Relaxed crystal structures

MgAlON (Pca21), relaxed in HSE06:
{"group": "Pca2_1", "cell": {"a": 5.523, "b": 6.352, "c": 5.057}, "sites": [["Mg", "4a", 0.083, 0.1346, 0], ["Al", "4a", 0.0865, 0.6144, 0.0075], ["O", "4a", 0.0669, 0.1381, 0.6015], ["N", "4a", 0.0977, 0.6105, 0.6379]]}

Mg8Al8PO8N7 (P1), relaxed in HSE06:
{"group": "P1", "cell": {"a": 7.653, "b": 8.237, "c": 8.209, "alpha": 78.1, "beta": 115.31, "gamma": 64.55}, "sites": [["Mg", "1a", 0.917, 0.6082, 0.5263], ["Mg", "1a", 0.0743, 0.1614, 0.6972], ["Mg", "1a", 0.5965, 0.5234, 0.6121], ["Mg", "1a", 0.4313, 0.206, 0.6426], ["Mg", "1a", 0.9178, 0.1022, 0.0118], ["Mg", "1a", 0.1275, 0.6212, 0.285], ["Mg", "1a", 0.595, 0.0115, 0.1036], ["Mg", "1a", 0.407, 0.7289, 0.1302], ["Al", "1a", 0.9127, 0.3563, 0.2469], ["Al", "1a", 0.0846, 0.9128, 0.4631], ["Al", "1a", 0.5456, 0.7768, 0.8317], ["Al", "1a", 0.4105, 0.4855, 0.8825], ["Al", "1a", 0.9171, 0.8887, 0.7181], ["Al", "1a", 0.1125, 0.3686, 0.9848], ["Al", "1a", 0.5817, 0.2768, 0.3254], ["Al", "1a", 0.4186, 0.9866, 0.3887], ["O", "1a", 0.9362, 0.4038, 0.727], ["O", "1a", 0.0695, 0.9704, 0.8845], ["O", "1a", 0.568, 0.3355, 0.7886], ["O", "1a", 0.4173, 0.0212, 0.8332], ["O", "1a", 0.9358, 0.9086, 0.2256], ["O", "1a", 0.0754, 0.4331, 0.4239], ["O", "1a", 0.5715, 0.8328, 0.2956], ["O", "1a", 0.4502, 0.5136, 0.3484], ["P", "1a", 0.913, 0.6855, 0.9459], ["N", "1a", 0.1044, 0.7195, 0.653], ["N", "1a", 0.588, 0.5717, 0.0269], ["N", "1a", 0.398, 0.8173, 0.5631], ["N", "1a", 0.8975, 0.1775, 0.4203], ["N", "1a", 0.1017, 0.2034, 0.1683], ["N", "1a", 0.592, 0.0875, 0.5087], ["N", "1a", 0.411, 0.3017, 0.0623]]}

Mg7Al8SnO8N8 (P1), relaxed in HSE06:
{"group": "P1", "cell": {"a": 7.524, "b": 8.142, "c": 8.249, "alpha": 77.62, "beta": 115.71, "gamma": 65.63}, "sites": [["Sn", "1a", 0.9042, 0.604, 0.5257], ["Mg", "1a", 0.0855, 0.1222, 0.7366], ["Mg", "1a", 0.5856, 0.5123, 0.618], ["Mg", "1a", 0.4117, 0.2237, 0.6316], ["Mg", "1a", 0.9216, 0.1257, 0.0097], ["Mg", "1a", 0.0804, 0.6598, 0.204], ["Mg", "1a", 0.5733, 0.0486, 0.0839], ["Mg", "1a", 0.4266, 0.7176, 0.1489], ["Al", "1a", 0.9094, 0.3586, 0.2632], ["Al", "1a", 0.0834, 0.9145, 0.467], ["Al", "1a", 0.5843, 0.7652, 0.8424], ["Al", "1a", 0.4096, 0.4905, 0.8964], ["Al", "1a", 0.9135, 0.8472, 0.7616], ["Al", "1a", 0.088, 0.3869, 1.002], ["Al", "1a", 0.5865, 0.2674, 0.348], ["Al", "1a", 0.4156, 0.9893, 0.3996], ["O", "1a", 0.94, 0.3184, 0.8162], ["O", "1a", 0.0796, 0.9198, 0.9275], ["O", "1a", 0.5507, 0.3332, 0.8042], ["O", "1a", 0.4277, 0.016, 0.8345], ["O", "1a", 0.9278, 0.9168, 0.2218], ["O", "1a", 0.0712, 0.4657, 0.3933], ["O", "1a", 0.538, 0.8769, 0.2666], ["O", "1a", 0.4377, 0.5128, 0.3491], ["N", "1a", 0.8989, 0.6661, 0.9288], ["N", "1a", 0.0942, 0.7234, 0.6623], ["N", "1a", 0.596, 0.5769, 0.0329], ["N", "1a", 0.407, 0.8055, 0.5745], ["N", "1a", 0.9025, 0.1761, 0.4397], ["N", "1a", 0.1061, 0.2103, 0.2033], ["N", "1a", 0.606, 0.0719, 0.5385], ["N", "1a", 0.3915, 0.3225, 0.0744]]}

SrMg7Al8O8N8 (P1), no spin, relaxed in HSE06:
{"group": "P1", "cell": {"a": 7.551, "b": 8.191, "c": 8.24, "alpha": 76.87, "beta": 115.14, "gamma": 65.73}, "sites": [["Sr", "1a", 0.904, 0.6115, 0.5185], ["Mg", "1a", 0.0837, 0.1234, 0.7337], ["Mg", "1a", 0.5739, 0.5167, 0.6149], ["Mg", "1a", 0.4228, 0.2141, 0.6358], ["Mg", "1a", 0.912, 0.1129, 0.0231], ["Mg", "1a", 0.0837, 0.6457, 0.2124], ["Mg", "1a", 0.5653, 0.0424, 0.0892], ["Mg", "1a", 0.4058, 0.7263, 0.1322], ["Al", "1a", 0.9166, 0.3528, 0.2605], ["Al", "1a", 0.0891, 0.9098, 0.482], ["Al", "1a", 0.5854, 0.7652, 0.843], ["Al", "1a", 0.4154, 0.4931, 0.9028], ["Al", "1a", 0.9135, 0.8529, 0.762], ["Al", "1a", 0.0838, 0.3938, 0.9911], ["Al", "1a", 0.5876, 0.2667, 0.3456], ["Al", "1a", 0.4025, 0.9944, 0.3861], ["O", "1a", 0.9311, 0.3669, 0.7654], ["O", "1a", 0.0567, 0.9424, 0.9213], ["O", "1a", 0.5549, 0.3327, 0.8058], ["O", "1a", 0.4283, 0.014, 0.8367], ["O", "1a", 0.9273, 0.9008, 0.2392], ["O", "1a", 0.0933, 0.4342, 0.3988], ["O", "1a", 0.508, 0.8782, 0.2538], ["O", "1a", 0.4388, 0.5126, 0.3478], ["N", "1a", 0.8992, 0.6686, 0.9293], ["N", "1a", 0.1176, 0.7315, 0.6919], ["N", "1a", 0.6045, 0.5749, 0.0405], ["N", "1a", 0.4068, 0.8083, 0.5732], ["N", "1a", 0.9015, 0.1777, 0.4372], ["N", "1a", 0.0909, 0.212, 0.1793], ["N", "1a", 0.6028, 0.0677, 0.5305], ["N", "1a", 0.3929, 0.32, 0.0744]]}

Mg8Al8O7N8Se (P1), relaxed in HSE06:
{"group": "P1", "cell": {"a": 7.55, "b": 8.265, "c": 8.296, "alpha": 75.98, "beta": 114.43, "gamma": 65.54}, "sites": [["Mg", "1a", 0.917, 0.6082, 0.5263], ["Mg", "1a", 0.1283, 0.0138, 0.7855], ["Mg", "1a", 0.5287, 0.4885, 0.6449], ["Mg", "1a", 0.4079, 0.1752, 0.6837], ["Mg", "1a", 0.9209, 0.0715, 0.0639], ["Mg", "1a", 0.078, 0.6106, 0.2542], ["Mg", "1a", 0.5633, 0.003, 0.1326], ["Mg", "1a", 0.4381, 0.6644, 0.208], ["Al", "1a", 0.9171, 0.3085, 0.3122], ["Al", "1a", 0.0845, 0.8649, 0.5201], ["Al", "1a", 0.5988, 0.7086, 0.8972], ["Al", "1a", 0.4122, 0.4447, 0.9519], ["Al", "1a", 0.917, 0.7971, 0.8129], ["Al", "1a", 0.1128, 0.3491, 1.0703], ["Al", "1a", 0.5985, 0.2158, 0.4077], ["Al", "1a", 0.4234, 0.9383, 0.4489], ["Se", "1a", 0.9419, 0.3396, 0.7688], ["O", "1a", 0.0814, 0.8719, 0.9822], ["O", "1a", 0.5529, 0.2828, 0.8583], ["O", "1a", 0.4513, -0.049, 0.8962], ["O", "1a", 0.9311, 0.8546, 0.286], ["O", "1a", 0.0678, 0.4134, 0.4429], ["O", "1a", 0.5587, 0.8092, 0.3344], ["O", "1a", 0.4296, 0.4654, 0.3959], ["N", "1a", 0.908, 0.6197, 0.9896], ["N", "1a", 0.1047, 0.678, 0.7239], ["N", "1a", 0.6012, 0.5258, 0.0854], ["N", "1a", 0.4036, 0.7656, 0.6261], ["N", "1a", 0.9067, 0.1232, 0.4831], ["N", "1a", 0.1066, 0.1611, 0.2396], ["N", "1a", 0.6058, 0.0221, 0.591], ["N", "1a", 0.4133, 0.2684, 0.1423]]}

Mg7CdAl8O8N8 (P1), relaxed in HSE06:
{"group": "P1", "cell": {"a": 7.523, "b": 8.17, "c": 8.184, "alpha": 76.95, "beta": 114.97, "gamma": 65.26}, "sites": [["Cd", "1a", 0.9197, 0.6118, 0.5311], ["Mg", "1a", 0.0845, 0.1343, 0.7286], ["Mg", "1a", 0.5792, 0.5238, 0.611], ["Mg", "1a", 0.4201, 0.2208, 0.6412], ["Mg", "1a", 0.9171, 0.112, 0.0239], ["Mg", "1a", 0.0825, 0.6447, 0.2206], ["Mg", "1a", 0.5783, 0.0315, 0.1033], ["Mg", "1a", 0.415, 0.7232, 0.1404], ["Al", "1a", 0.9137, 0.354, 0.2609], ["Al", "1a", 0.0873, 0.9086, 0.4802], ["Al", "1a", 0.587, 0.7668, 0.8468], ["Al", "1a", 0.4172, 0.4888, 0.9011], ["Al", "1a", 0.9128, 0.8545, 0.7627], ["Al", "1a", 0.0867, 0.3992, 0.989], ["Al", "1a", 0.5869, 0.2675, 0.3479], ["Al", "1a", 0.41, 0.9921, 0.3946], ["O", "1a", 0.9331, 0.3825, 0.7549], ["O", "1a", 0.0648, 0.9454, 0.917], ["O", "1a", 0.5626, 0.3359, 0.8039], ["O", "1a", 0.4329, 0.0146, 0.8445], ["O", "1a", 0.9324, 0.9057, 0.2352], ["O", "1a", 0.0797, 0.4401, 0.4063], ["O", "1a", 0.5372, 0.8571, 0.2799], ["O", "1a", 0.4349, 0.5142, 0.3482], ["N", "1a", 0.9022, 0.6715, 0.9362], ["N", "1a", 0.1089, 0.7242, 0.6844], ["N", "1a", 0.5997, 0.5756, 0.0371], ["N", "1a", 0.4049, 0.8117, 0.5774], ["N", "1a", 0.9017, 0.1754, 0.4381], ["N", "1a", 0.0958, 0.2141, 0.1789], ["N", "1a", 0.5999, 0.0732, 0.5349], ["N", "1a", 0.3995, 0.3154, 0.0775]]}

Mg8Al8SbO8N7 (P1), relaxed in r2SCAN:
{"group": "P1", "cell": {"a": 7.734, "b": 8.301, "c": 8.267, "alpha": 78.42, "beta": 115.25, "gamma": 64.19}, "sites": [["Mg", "1a", 0.917, 0.6082, 0.5263], ["Mg", "1a", 0.072, 0.174, 0.682], ["Mg", "1a", 0.608, 0.5202, 0.6159], ["Mg", "1a", 0.4449, 0.19, 0.6465], ["Mg", "1a", 0.9204, 0.0963, 0.0044], ["Mg", "1a", 0.1583, 0.6082, 0.3298], ["Mg", "1a", 0.6051, 0.0014, 0.1016], ["Mg", "1a", 0.4029, 0.7289, 0.126], ["Al", "1a", 0.9141, 0.3545, 0.2429], ["Al", "1a", 0.0879, 0.9167, 0.4555], ["Al", "1a", 0.5311, 0.7774, 0.8271], ["Al", "1a", 0.4115, 0.4806, 0.8769], ["Al", "1a", 0.9199, 0.9062, 0.6942], ["Al", "1a", 0.127, 0.3505, 0.9867], ["Al", "1a", 0.5792, 0.2801, 0.316], ["Al", "1a", 0.4222, 0.9836, 0.3848], ["O", "1a", 0.9407, 0.4045, 0.7261], ["O", "1a", 0.072, 0.9812, 0.868], ["O", "1a", 0.5684, 0.3344, 0.7802], ["O", "1a", 0.4121, 0.0208, 0.8288], ["O", "1a", 0.9411, 0.9109, 0.225], ["O", "1a", 0.0825, 0.4201, 0.4338], ["O", "1a", 0.5746, 0.8291, 0.2926], ["O", "1a", 0.4646, 0.5089, 0.3552], ["Sb", "1a", 0.9276, 0.6931, 0.9593], ["N", "1a", 0.1104, 0.7182, 0.6417], ["N", "1a", 0.5852, 0.5668, 0.0237], ["N", "1a", 0.4012, 0.8171, 0.5602], ["N", "1a", 0.8967, 0.1767, 0.4153], ["N", "1a", 0.1047, 0.196, 0.1655], ["N", "1a", 0.591, 0.0895, 0.4957], ["N", "1a", 0.4178, 0.2938, 0.0567]]}

PbMg7Al8O8N8 (P1), relaxed in HSE06:
{"group": "P1", "cell": {"a": 7.535, "b": 8.167, "c": 8.259, "alpha": 77.17, "beta": 115.54, "gamma": 65.91}, "sites": [["Pb", "1a", 0.9011, 0.6017, 0.5275], ["Mg", "1a", 0.0878, 0.1186, 0.7379], ["Mg", "1a", 0.577, 0.5146, 0.6171], ["Mg", "1a", 0.418, 0.2187, 0.6345], ["Mg", "1a", 0.9191, 0.1242, 0.0102], ["Mg", "1a", 0.0808, 0.6557, 0.2073], ["Mg", "1a", 0.5701, 0.047, 0.0864], ["Mg", "1a", 0.4189, 0.7211, 0.1436], ["Al", "1a", 0.9118, 0.3566, 0.2632], ["Al", "1a", 0.0839, 0.9135, 0.4709], ["Al", "1a", 0.5849, 0.765, 0.8431], ["Al", "1a", 0.4126, 0.4908, 0.9002], ["Al", "1a", 0.9125, 0.8489, 0.7614], ["Al", "1a", 0.0878, 0.3882, 1.0018], ["Al", "1a", 0.587, 0.2673, 0.3482], ["Al", "1a", 0.4076, 0.9928, 0.3934], ["O", "1a", 0.937, 0.3331, 0.8009], ["O", "1a", 0.0707, 0.9269, 0.9252], ["O", "1a", 0.5523, 0.3328, 0.8061], ["O", "1a", 0.429, 0.0146, 0.8357], ["O", "1a", 0.9269, 0.9121, 0.2272], ["O", "1a", 0.0864, 0.4485, 0.3955], ["O", "1a", 0.5094, 0.889, 0.2516], ["O", "1a", 0.4388, 0.5124, 0.3497], ["N", "1a", 0.899, 0.666, 0.9292], ["N", "1a", 0.1039, 0.7257, 0.6745], ["N", "1a", 0.5986, 0.5766, 0.0365], ["N", "1a", 0.4063, 0.8064, 0.5745], ["N", "1a", 0.9024, 0.1761, 0.4404], ["N", "1a", 0.0977, 0.2111, 0.1951], ["N", "1a", 0.6045, 0.0697, 0.5357], ["N", "1a", 0.3917, 0.3221, 0.0754]]}

Mg8Al8AsO8N7 (P1), relaxed in HSE06:
{"group": "P1", "cell": {"a": 7.674, "b": 8.252, "c": 8.225, "alpha": 78.21, "beta": 115.32, "gamma": 64.46}, "sites": [["Mg", "1a", 0.917, 0.6082, 0.5263], ["Mg", "1a", 0.0733, 0.1648, 0.6929], ["Mg", "1a", 0.5993, 0.5226, 0.6131], ["Mg", "1a", 0.4348, 0.2017, 0.6434], ["Mg", "1a", 0.9183, 0.1005, 0.0098], ["Mg", "1a", 0.1357, 0.6175, 0.2965], ["Mg", "1a", 0.5975, 0.0087, 0.1029], ["Mg", "1a", 0.4055, 0.729, 0.1287], ["Al", "1a", 0.913, 0.3561, 0.2454], ["Al", "1a", 0.0851, 0.914, 0.4605], ["Al", "1a", 0.5406, 0.7773, 0.8299], ["Al", "1a", 0.4105, 0.4843, 0.8807], ["Al", "1a", 0.9178, 0.8939, 0.7111], ["Al", "1a", 0.1163, 0.3636, 0.9852], ["Al", "1a", 0.5808, 0.278, 0.3223], ["Al", "1a", 0.4196, 0.9858, 0.3875], ["O", "1a", 0.9372, 0.404, 0.7265], ["O", "1a", 0.0699, 0.9735, 0.8798], ["O", "1a", 0.5682, 0.335, 0.7864], ["O", "1a", 0.4155, 0.0213, 0.8317], ["O", "1a", 0.9371, 0.909, 0.2252], ["O", "1a", 0.0773, 0.4298, 0.4262], ["O", "1a", 0.5722, 0.8318, 0.2946], ["O", "1a", 0.4538, 0.5126, 0.3499], ["As", "1a", 0.9163, 0.6882, 0.9491], ["N", "1a", 0.1059, 0.7195, 0.6498], ["N", "1a", 0.587, 0.5705, 0.0259], ["N", "1a", 0.3984, 0.8174, 0.5619], ["N", "1a", 0.897, 0.1776, 0.4184], ["N", "1a", 0.1024, 0.2013, 0.1674], ["N", "1a", 0.5915, 0.0884, 0.5047], ["N", "1a", 0.4127, 0.2995, 0.0605]]}

Mg8Al8O7N8S (P1), relaxed in HSE06:
{"group": "P1", "cell": {"a": 7.537, "b": 8.237, "c": 8.264, "alpha": 76.16, "beta": 114.47, "gamma": 65.46}, "sites": [["Mg", "1a", 0.917, 0.6082, 0.5263], ["Mg", "1a", 0.1188, 0.0448, 0.7687], ["Mg", "1a", 0.5372, 0.501, 0.6328], ["Mg", "1a", 0.4106, 0.1888, 0.6723], ["Mg", "1a", 0.9207, 0.0838, 0.0522], ["Mg", "1a", 0.078, 0.6208, 0.2459], ["Mg", "1a", 0.5696, 0.0102, 0.1262], ["Mg", "1a", 0.433, 0.6806, 0.1902], ["Al", "1a", 0.9164, 0.3212, 0.2988], ["Al", "1a", 0.0844, 0.8759, 0.5093], ["Al", "1a", 0.5963, 0.7244, 0.884], ["Al", "1a", 0.4127, 0.4573, 0.9372], ["Al", "1a", 0.9171, 0.8123, 0.7994], ["Al", "1a", 0.1087, 0.364, 1.0513], ["Al", "1a", 0.5959, 0.23, 0.3922], ["Al", "1a", 0.4217, 0.9523, 0.4357], ["S", "1a", 0.9389, 0.3542, 0.7625], ["O", "1a", 0.079, 0.8914, 0.9641], ["O", "1a", 0.5555, 0.2977, 0.8432], ["O", "1a", 0.4479, -0.032, 0.8835], ["O", "1a", 0.9319, 0.8706, 0.2706], ["O", "1a", 0.0674, 0.4239, 0.4347], ["O", "1a", 0.5608, 0.8177, 0.3252], ["O", "1a", 0.4294, 0.4795, 0.3821], ["N", "1a", 0.9071, 0.6347, 0.9767], ["N", "1a", 0.1029, 0.688, 0.7104], ["N", "1a", 0.6008, 0.5391, 0.0721], ["N", "1a", 0.403, 0.7793, 0.6134], ["N", "1a", 0.9054, 0.1369, 0.4705], ["N", "1a", 0.1057, 0.1758, 0.2245], ["N", "1a", 0.6047, 0.0364, 0.5769], ["N", "1a", 0.4116, 0.2808, 0.1262]]}

Mg7ZnAl8O8N8 (P1), relaxed in HSE06:
{"group": "P1", "cell": {"a": 7.488, "b": 8.122, "c": 8.119, "alpha": 77.09, "beta": 114.89, "gamma": 65.06}, "sites": [["Zn", "1a", 0.9229, 0.6096, 0.5329], ["Mg", "1a", 0.0836, 0.1408, 0.7242], ["Mg", "1a", 0.583, 0.5263, 0.6079], ["Mg", "1a", 0.4163, 0.2243, 0.6423], ["Mg", "1a", 0.9177, 0.1093, 0.0242], ["Mg", "1a", 0.0818, 0.6414, 0.2253], ["Mg", "1a", 0.5851, 0.0232, 0.1112], ["Mg", "1a", 0.4186, 0.7221, 0.1431], ["Al", "1a", 0.912, 0.3539, 0.2607], ["Al", "1a", 0.0854, 0.9041, 0.4802], ["Al", "1a", 0.5865, 0.7668, 0.8475], ["Al", "1a", 0.4145, 0.4873, 0.8965], ["Al", "1a", 0.9123, 0.8537, 0.7607], ["Al", "1a", 0.0871, 0.402, 0.9842], ["Al", "1a", 0.5857, 0.2671, 0.3473], ["Al", "1a", 0.4138, 0.9889, 0.3976], ["O", "1a", 0.9336, 0.399, 0.7392], ["O", "1a", 0.0681, 0.9465, 0.9132], ["O", "1a", 0.5668, 0.3366, 0.8011], ["O", "1a", 0.4341, 0.0141, 0.848], ["O", "1a", 0.9335, 0.9051, 0.233], ["O", "1a", 0.0663, 0.4474, 0.4137], ["O", "1a", 0.565, 0.8365, 0.3018], ["O", "1a", 0.4321, 0.5147, 0.3469], ["N", "1a", 0.9026, 0.6721, 0.9385], ["N", "1a", 0.097, 0.7144, 0.6738], ["N", "1a", 0.5963, 0.5748, 0.0346], ["N", "1a", 0.4019, 0.812, 0.5779], ["N", "1a", 0.9016, 0.1723, 0.438], ["N", "1a", 0.0978, 0.2143, 0.1764], ["N", "1a", 0.5971, 0.0751, 0.536], ["N", "1a", 0.4026, 0.3113, 0.0775]]}
